Relaxed structures from a DFT study of an adlayer of CH3O on Mo/Si-terminated tetragonal MoSi2(110)

They can include metastable forms and reference structures, such as a clean host or a free molecule. Learned potentials proposed many of the starting structures, and made any amorphous part.

A slab (C16H48Mo28O16Si56), relaxed in rev-vdW-DF2 with the first 42 atoms held:
164
Lattice="12.0174 0 0 -6.0044 10.4182 0 0 0 25" pbc="T T F"
Si 10.746 0.245 6
Mo 8.155 0.744 6
Si 5.564 1.243 6
Si 3.021 1.733 6
Mo 0.43 2.232 6
Si 9.857 2.732 6
Si 7.314 3.222 6
Mo 4.723 3.721 6
Si 2.132 4.22 6
Si -0.411 4.71 6
Mo -3.002 5.209 6
Si 6.424 5.708 6
Si 3.881 6.198 6
Mo 1.29 6.697 6
Si -1.301 7.197 6
Si -3.844 7.686 6
Mo 5.583 8.186 6
Si 2.992 8.685 6
Si 0.449 9.175 6
Mo -2.142 9.674 6
Si -4.733 10.173 6
Mo 0 0 8.274
Si 9.426 0.499 8.274
Si 6.884 0.989 8.274
Mo 4.293 1.488 8.274
Si 1.702 1.988 8.274
Si -0.841 2.477 8.274
Mo 8.585 2.977 8.274
Si 5.994 3.476 8.274
Si 3.451 3.966 8.274
Mo 0.86 4.465 8.274
Si -1.731 4.964 8.274
Si 7.744 5.454 8.274
Mo 5.153 5.953 8.274
Si 2.562 6.452 8.274
Si 0.019 6.942 8.274
Mo -2.572 7.441 8.274
Si 6.854 7.941 8.274
Si 4.312 8.431 8.274
Mo 1.721 8.93 8.274
Si -0.871 9.429 8.274
Si -3.413 9.919 8.274
Mo 0.435 2.228 10.439
Mo 1.304 6.723 10.434
Mo 8.136 0.758 10.493
Si 3.055 1.742 10.544
Mo 4.704 3.702 10.488
Si 2.168 4.263 10.492
Mo -2.981 5.199 10.464
Mo 5.58 8.186 10.451
Si 0.487 9.184 10.546
Si -4.765 10.174 10.509
Si 10.674 0.242 10.61
Si 5.568 1.248 10.615
Si 9.833 2.757 10.621
Si 7.346 3.256 10.592
Si -0.416 4.727 10.624
Si 6.43 5.69 10.596
Si 3.849 6.196 10.641
Si -1.277 7.139 10.563
Si -3.825 7.612 10.608
Mo -2.142 9.659 10.639
Si 3.037 8.685 10.656
Si 1.693 2.008 12.547
Si -0.792 2.586 12.629
Si 5.936 3.469 12.636
Si 0.232 6.92 12.637
Si 6.625 7.977 12.61
Mo 1.105 4.484 12.723
Mo -0.017 0.071 12.757
Mo 5.133 5.878 12.817
Mo -2.522 7.404 12.816
Mo 1.763 8.94 12.823
Si -0.691 9.413 12.845
Si -3.633 9.726 12.763
Si 6.945 1.047 12.913
Mo 8.555 2.94 12.87
Mo 4.351 1.464 12.962
Si 9.538 0.57 13.434
Si 2.71 6.518 13.465
Si 4.323 8.42 13.632
Si -1.106 5.196 13.781
Si 7.442 5.916 13.774
O 2.968 0.243 14.102
O -1.623 3.32 14.197
Si 3.819 3.827 14.229
O -1.509 8.72 14.259
O 7.528 1.833 14.439
O 8.196 4.545 14.463
H 1.478 1.554 14.707
O 2.109 3.901 14.716
O -3.625 7.068 14.671
O 1.876 8.864 14.81
O -5.651 10.292 14.762
O 5.078 1.095 14.894
H 0.264 3.024 14.902
O 6.077 5.91 14.851
C 2.394 1.087 15.079
H -0.825 1.659 15.093
O 9.631 0.481 15.16
C -0.739 2.731 15.185
O 2.873 6.372 15.157
H -0.046 7.587 15.187
H 3.12 1.867 15.273
H 6.174 3.175 15.291
O 4.684 8.299 15.266
H 0.132 9.785 15.294
C -1.043 7.985 15.383
O -0.717 5.299 15.486
H -1.746 7.179 15.522
H 6.926 8.279 15.466
H -3.433 8.939 15.504
C 6.946 2.464 15.575
C -4.038 8.038 15.629
H 7.561 0.236 15.693
C 1.14 9.661 15.661
O 4.398 3.752 15.806
C 8.604 4.73 15.826
H 0.971 6.117 15.821
H -2.948 5.7 15.919
H 2.22 0.528 15.995
C 0.166 0.014 16.116
H 7.729 2.968 16.108
C 1.786 3.786 16.111
H 9.32 3.959 16.091
H -1.944 10.177 16.136
C 4.692 0.658 16.156
H 9.178 2.2 16.238
H -0.986 3.078 16.187
C 5.756 6.01 16.225
C 1.898 6.566 16.157
H 6.566 1.721 16.268
H 0.794 4.179 16.268
H 4.673 6.019 16.304
H -1.033 8.604 16.287
C 9.402 1.149 16.382
H 1.812 2.737 16.445
H 1.739 7.614 16.39
H 5.168 10.197 16.397
H 0.385 1.035 16.503
H 7.754 4.696 16.51
H -3.875 7.627 16.643
C 4.135 8.393 16.559
H 3.364 9.163 16.626
H 4.138 1.41 16.728
H 2.481 4.358 16.706
H 6.167 6.921 16.668
H 1.119 9.243 16.694
H -5.174 9.761 16.704
H 5.568 0.414 16.788
H 6.15 5.15 16.773
C -0.914 5.467 16.869
H 3.711 7.447 16.887
H 8.581 0.702 16.958
H 10.289 1.103 17.03
H 2.235 6.086 17.091
H -1.68 6.218 17.127
C 4.456 3.627 17.2
H 0.019 5.805 17.346
H 4.938 8.621 17.278
H -1.209 4.523 17.366
H 5.449 3.247 17.502
H 3.702 2.932 17.6
H 4.301 4.6 17.7

A slab (C16H48Mo28O16Si56), relaxed in rev-vdW-DF2 with the first 42 atoms held:
164
Lattice="12.0174 0 0 -6.0044 10.4182 0 0 0 25" pbc="T T F"
Si 10.746 0.245 6
Mo 8.155 0.744 6
Si 5.564 1.243 6
Si 3.021 1.733 6
Mo 0.43 2.232 6
Si 9.857 2.732 6
Si 7.314 3.222 6
Mo 4.723 3.721 6
Si 2.132 4.22 6
Si -0.411 4.71 6
Mo -3.002 5.209 6
Si 6.424 5.708 6
Si 3.881 6.198 6
Mo 1.29 6.697 6
Si -1.301 7.197 6
Si -3.844 7.686 6
Mo 5.583 8.186 6
Si 2.992 8.685 6
Si 0.449 9.175 6
Mo -2.142 9.674 6
Si -4.733 10.173 6
Mo 0 0 8.274
Si 9.426 0.499 8.274
Si 6.884 0.989 8.274
Mo 4.293 1.488 8.274
Si 1.702 1.988 8.274
Si -0.841 2.477 8.274
Mo 8.585 2.977 8.274
Si 5.994 3.476 8.274
Si 3.451 3.966 8.274
Mo 0.86 4.465 8.274
Si -1.731 4.964 8.274
Si 7.744 5.454 8.274
Mo 5.153 5.953 8.274
Si 2.562 6.452 8.274
Si 0.019 6.942 8.274
Mo -2.572 7.441 8.274
Si 6.854 7.941 8.274
Si 4.312 8.431 8.274
Mo 1.721 8.93 8.274
Si -0.871 9.429 8.274
Si -3.413 9.919 8.274
Mo 0.435 2.227 10.439
Mo 1.304 6.723 10.434
Mo 8.136 0.758 10.493
Si 3.055 1.741 10.544
Mo 4.704 3.702 10.488
Si 2.167 4.263 10.492
Mo -2.981 5.198 10.464
Mo 5.58 8.186 10.45
Si 0.487 9.184 10.547
Si -4.766 10.174 10.509
Si 10.674 0.242 10.611
Si 5.568 1.248 10.616
Si 9.833 2.757 10.621
Si 7.345 3.256 10.593
Si -0.416 4.727 10.624
Si 6.429 5.69 10.596
Si 3.848 6.196 10.64
Si -1.278 7.139 10.563
Si -3.826 7.611 10.608
Mo -2.143 9.659 10.639
Si 3.036 8.685 10.656
Si 1.693 2.008 12.547
Si -0.792 2.586 12.629
Si 5.936 3.469 12.637
Si 0.232 6.919 12.637
Si 6.622 7.978 12.61
Mo 1.105 4.483 12.723
Mo -0.018 0.071 12.758
Mo 5.131 5.877 12.816
Mo -2.523 7.403 12.816
Mo 1.763 8.941 12.823
Si -0.691 9.413 12.846
Si -3.634 9.725 12.762
Si 6.946 1.048 12.916
Mo 8.554 2.94 12.869
Mo 4.351 1.463 12.962
Si 9.536 0.57 13.434
Si 2.708 6.519 13.466
Si 4.323 8.42 13.634
Si -1.105 5.195 13.783
Si 7.44 5.917 13.771
O 2.968 0.243 14.102
O -1.626 3.322 14.197
Si 3.816 3.826 14.23
O -1.51 8.719 14.26
O 7.528 1.836 14.442
O 8.19 4.544 14.46
H 1.479 1.554 14.707
O 2.106 3.9 14.716
O -3.628 7.069 14.67
O 6.074 5.914 14.848
O 1.876 8.863 14.812
O -5.652 10.293 14.762
O 5.079 1.094 14.893
H 0.261 3.023 14.903
C 2.394 1.087 15.078
H -0.831 1.659 15.091
O 9.629 0.479 15.161
C -0.743 2.731 15.185
O 2.872 6.37 15.158
H -0.048 7.585 15.188
H 3.12 1.866 15.273
H 6.168 3.172 15.294
O 4.685 8.298 15.267
H 0.131 9.779 15.297
C -1.045 7.984 15.383
O -0.713 5.298 15.487
H -1.748 7.177 15.519
H 6.922 8.275 15.473
H -3.438 8.94 15.503
C 6.943 2.466 15.578
C -4.041 8.037 15.631
H 7.557 0.236 15.692
C 1.139 9.659 15.662
O 4.393 3.75 15.807
C 8.608 4.731 15.82
H 0.97 6.118 15.825
H -2.935 5.697 15.905
H 2.22 0.528 15.995
C 0.165 0.016 16.116
H 7.723 2.976 16.112
C 1.784 3.784 16.111
H 9.318 3.954 16.084
H -1.945 10.176 16.136
C 4.692 0.656 16.155
H 9.167 2.197 16.239
H -0.99 3.077 16.187
C 5.757 6.003 16.223
C 1.899 6.566 16.16
H 6.566 1.722 16.271
H 0.791 4.176 16.268
H 4.674 6.016 16.305
H -1.037 8.601 16.288
C 9.4 1.147 16.383
H 1.812 2.736 16.445
H 1.742 7.614 16.393
H 5.168 10.197 16.398
H 0.383 1.038 16.502
H 7.762 4.709 16.509
H -3.872 7.626 16.644
C 4.138 8.39 16.561
H 3.367 9.16 16.63
H 4.139 1.409 16.727
H 2.477 4.358 16.706
H 6.173 6.907 16.674
H 1.12 9.243 16.696
H -5.174 9.764 16.704
H 5.568 0.412 16.787
H 6.147 5.135 16.762
C -0.915 5.464 16.869
H 3.715 7.443 16.889
H 8.582 0.694 16.96
H 10.288 1.106 17.03
H 2.238 6.085 17.093
H -1.676 6.22 17.124
C 4.451 3.625 17.201
H 4.942 8.618 17.279
H -1.219 4.522 17.364
H 0.019 5.795 17.35
H 5.443 3.244 17.504
H 3.696 2.931 17.601
H 4.297 4.598 17.7

A slab (C16H48Mo28O16Si56), relaxed in rev-vdW-DF2 with the first 42 atoms held:
164
Lattice="12.0174 0 0 -6.0044 10.4182 0 0 0 25" pbc="T T F"
Si 10.746 0.245 6
Mo 8.155 0.744 6
Si 5.564 1.243 6
Si 3.021 1.733 6
Mo 0.43 2.232 6
Si 9.857 2.732 6
Si 7.314 3.222 6
Mo 4.723 3.721 6
Si 2.132 4.22 6
Si -0.411 4.71 6
Mo -3.002 5.209 6
Si 6.424 5.708 6
Si 3.881 6.198 6
Mo 1.29 6.697 6
Si -1.301 7.197 6
Si -3.844 7.686 6
Mo 5.583 8.186 6
Si 2.992 8.685 6
Si 0.449 9.175 6
Mo -2.142 9.674 6
Si -4.733 10.173 6
Mo 0 0 8.274
Si 9.426 0.499 8.274
Si 6.884 0.989 8.274
Mo 4.293 1.488 8.274
Si 1.702 1.988 8.274
Si -0.841 2.477 8.274
Mo 8.585 2.977 8.274
Si 5.994 3.476 8.274
Si 3.451 3.966 8.274
Mo 0.86 4.465 8.274
Si -1.731 4.964 8.274
Si 7.744 5.454 8.274
Mo 5.153 5.953 8.274
Si 2.562 6.452 8.274
Si 0.019 6.942 8.274
Mo -2.572 7.441 8.274
Si 6.854 7.941 8.274
Si 4.312 8.431 8.274
Mo 1.721 8.93 8.274
Si -0.871 9.429 8.274
Si -3.413 9.919 8.274
Mo 8.166 0.795 10.48
Si 3.046 1.736 10.54
Mo 0.437 2.206 10.462
Mo 4.71 3.717 10.467
Si 2.144 4.238 10.529
Mo 9.014 5.195 10.464
Mo 1.312 6.725 10.531
Si -1.367 7.047 10.51
Mo 5.577 8.187 10.455
Si 0.507 9.329 10.488
Mo -2.154 9.64 10.532
Si -4.743 10.158 10.514
Si 10.713 0.253 10.645
Si 5.55 1.236 10.578
Si 9.849 2.773 10.64
Si 7.345 3.244 10.586
Si 6.442 5.69 10.59
Si 3.887 6.166 10.552
Si -3.844 7.631 10.629
Si 3.057 8.732 10.568
Si -0.414 4.733 10.725
Si -0.319 8.062 12.304
Si 1.723 2.012 12.592
Si 5.935 3.461 12.605
Si 6.657 7.973 12.611
Si -0.782 2.56 12.661
Si 2.729 6.729 12.704
Mo 1.806 9.136 12.682
Si -3.45 9.9 12.735
Mo 4.27 1.515 12.811
Mo 1.082 4.414 12.782
Mo 5.132 5.881 12.785
Mo 0.03 0.043 12.856
Si 6.854 1.045 12.904
Mo 8.536 2.949 12.881
Mo -2.603 7.462 12.893
Si 9.472 0.55 13.412
Si 4.239 8.479 13.569
Si -1.122 5.326 13.704
Si 7.361 5.74 13.858
O 1.803 6.091 14.032
Si 3.914 3.659 14.146
O -1.549 3.326 14.176
O 7.475 1.788 14.433
O 3.18 0.35 14.459
O 2.215 3.759 14.638
O 8.216 4.462 14.593
O -3.751 6.967 14.681
Si -1.043 10.181 14.729
H 0.344 7.366 14.807
O -1.674 8.557 14.782
O -5.705 10.366 14.848
O 6.003 5.787 14.922
H 2.049 7.89 14.917
O 0.617 9.683 14.855
H 0.314 3.142 15.043
C 1.368 7.04 14.989
H 1.623 1.527 15.111
O 9.597 0.452 15.157
H -0.706 1.716 15.152
C -0.696 2.797 15.232
H 6.536 8.033 15.166
O 4.359 8.058 15.22
H -3.958 8.951 15.19
H 6.506 3.391 15.307
H 5.656 1.878 15.375
C 6.642 2.321 15.439
O -0.908 5.528 15.428
C -4.418 7.993 15.42
C 2.538 1.094 15.509
H 3.228 1.869 15.817
O 4.418 3.708 15.77
C 1.923 4.278 15.936
H 0.953 4.742 15.874
H 9.064 2.264 16.009
C 8.522 4.529 15.993
H 1.464 6.624 15.998
H 2.27 9.55 15.967
H 9.51 4.117 16.148
H -2.231 7.104 16.09
C -1.791 8.09 16.134
C 1.204 9.56 16.138
H -1.045 3.126 16.207
C -5.926 10.324 16.208
O 4.792 0.272 16.328
H 2.337 0.419 16.345
C 9.34 1.25 16.284
H 2.662 5.019 16.261
H 8.52 5.573 16.32
C 5.756 5.828 16.314
H 7.068 2.101 16.428
H 5.07 10.053 16.444
H 4.68 5.868 16.479
H -4.303 7.769 16.491
H 7.798 3.969 16.59
H -0.805 8.027 16.603
C 3.983 8.161 16.57
H 0.287 0.884 16.7
H 1.889 3.452 16.668
H 0.904 8.643 16.673
H -2.426 8.753 16.732
H -5.261 9.602 16.724
H 6.156 4.942 16.813
C -0.77 5.489 16.826
H 6.218 6.707 16.773
H 3.212 7.412 16.823
H 3.598 9.148 16.846
H 0.941 10.41 16.768
H 8.53 0.835 16.895
H 10.22 1.298 16.944
C 4.385 3.398 17.127
H -0.489 4.493 17.208
H 0.01 6.193 17.165
H 4.853 7.98 17.217
H -1.701 5.776 17.343
H 3.7 2.572 17.376
H 5.389 3.104 17.481
C 4.82 0.164 17.712
H 4.069 4.273 17.73
H 3.808 0.334 18.134
H 5.493 0.926 18.148
H -0.838 9.595 18.067

A slab (C16H48Mo28O16Si56), relaxed in rev-vdW-DF2 with the first 42 atoms held:
164
Lattice="12.0174 0 0 -6.0044 10.4182 0 0 0 25" pbc="T T F"
Si 10.746 0.245 6
Mo 8.155 0.744 6
Si 5.564 1.243 6
Si 3.021 1.733 6
Mo 0.43 2.232 6
Si 9.857 2.732 6
Si 7.314 3.222 6
Mo 4.723 3.721 6
Si 2.132 4.22 6
Si -0.411 4.71 6
Mo -3.002 5.209 6
Si 6.424 5.708 6
Si 3.881 6.198 6
Mo 1.29 6.697 6
Si -1.301 7.197 6
Si -3.844 7.686 6
Mo 5.583 8.186 6
Si 2.992 8.685 6
Si 0.449 9.175 6
Mo -2.142 9.674 6
Si -4.733 10.173 6
Mo 0 0 8.274
Si 9.426 0.499 8.274
Si 6.884 0.989 8.274
Mo 4.293 1.488 8.274
Si 1.702 1.988 8.274
Si -0.841 2.477 8.274
Mo 8.585 2.977 8.274
Si 5.994 3.476 8.274
Si 3.451 3.966 8.274
Mo 0.86 4.465 8.274
Si -1.731 4.964 8.274
Si 7.744 5.454 8.274
Mo 5.153 5.953 8.274
Si 2.562 6.452 8.274
Si 0.019 6.942 8.274
Mo -2.572 7.441 8.274
Si 6.854 7.941 8.274
Si 4.312 8.431 8.274
Mo 1.721 8.93 8.274
Si -0.871 9.429 8.274
Si -3.413 9.919 8.274
Mo 0.435 2.228 10.438
Mo 1.303 6.723 10.433
Mo 8.137 0.757 10.493
Si 3.055 1.741 10.544
Mo 4.704 3.701 10.488
Si 2.168 4.263 10.49
Mo -2.981 5.198 10.465
Mo 5.579 8.186 10.45
Si 0.488 9.184 10.547
Si -4.765 10.174 10.51
Si 10.674 0.242 10.61
Si 5.569 1.247 10.616
Si 9.834 2.757 10.621
Si 7.346 3.256 10.592
Si -0.416 4.727 10.623
Si 6.428 5.69 10.597
Si 3.847 6.197 10.642
Si -1.278 7.138 10.563
Si -3.827 7.611 10.609
Mo -2.142 9.659 10.639
Si 3.036 8.684 10.658
Si 1.694 2.006 12.546
Si -0.789 2.59 12.63
Si 5.937 3.468 12.635
Si 0.234 6.919 12.636
Si 6.619 7.978 12.61
Mo 1.108 4.484 12.722
Mo -0.018 0.072 12.758
Mo 5.126 5.875 12.82
Mo -2.523 7.403 12.816
Mo 1.763 8.94 12.826
Si -0.691 9.41 12.846
Si -3.634 9.724 12.764
Si 6.949 1.048 12.918
Mo 8.556 2.941 12.869
Mo 4.352 1.462 12.962
Si 9.536 0.567 13.434
Si 2.705 6.519 13.49
Si 4.324 8.419 13.638
Si -1.098 5.194 13.788
Si 7.438 5.918 13.767
O 2.969 0.243 14.103
O -1.622 3.322 14.2
Si 3.825 3.82 14.224
O -1.511 8.718 14.261
O 7.531 1.841 14.444
O 8.189 4.543 14.451
H 1.48 1.553 14.708
O 2.113 3.897 14.701
O -3.631 7.069 14.667
O 6.075 5.911 14.848
O 1.874 8.859 14.815
O -5.65 10.292 14.762
O 5.081 1.094 14.892
H 0.264 3.01 14.907
C 2.395 1.087 15.08
H -0.838 1.655 15.093
O 9.628 0.475 15.161
C -0.743 2.726 15.187
O 2.859 6.369 15.182
H -0.046 7.588 15.188
H 3.121 1.866 15.274
H 6.167 3.176 15.291
O 4.69 8.292 15.269
H 0.126 9.774 15.294
C -1.046 7.981 15.383
O -0.698 5.298 15.492
H -1.745 7.171 15.517
H 6.922 8.271 15.48
H -3.439 8.937 15.507
C 6.943 2.471 15.578
C -4.04 8.033 15.633
H 7.55 0.24 15.678
C 1.136 9.661 15.659
O 4.393 3.745 15.804
C 8.616 4.732 15.808
H -2.911 5.691 15.885
H 0.957 6.167 15.87
H 2.222 0.527 15.996
C 0.167 0.02 16.116
H 7.72 2.984 16.114
C 1.788 3.801 16.096
H 9.314 3.945 16.072
H -1.942 10.175 16.134
C 4.695 0.656 16.154
H 9.162 2.191 16.239
H -0.987 3.073 16.19
H 0.796 4.197 16.241
C 5.76 5.992 16.224
C 1.901 6.589 16.195
H 6.566 1.726 16.271
H 4.677 6.008 16.307
H -1.04 8.597 16.289
C 9.394 1.141 16.383
H 1.814 2.757 16.443
H 1.774 7.64 16.432
H 5.169 10.205 16.397
H 0.387 1.041 16.5
H 7.772 4.727 16.5
H -3.866 7.618 16.644
C 4.153 8.388 16.567
H 3.377 9.153 16.638
H 4.141 1.408 16.726
H 2.483 4.381 16.683
H 6.18 6.892 16.68
H 1.119 9.255 16.697
H -5.174 9.767 16.706
H 5.57 0.412 16.785
H 6.147 5.119 16.758
C -0.919 5.45 16.875
H 3.741 7.44 16.903
H 8.575 0.687 16.957
H 10.28 1.1 17.032
H 2.235 6.096 17.124
H -1.653 6.233 17.127
C 4.444 3.62 17.199
H 4.961 8.625 17.278
H -1.266 4.515 17.352
H 0.02 5.736 17.375
H 5.433 3.233 17.505
H 3.683 2.931 17.596
H 4.294 4.594 17.698
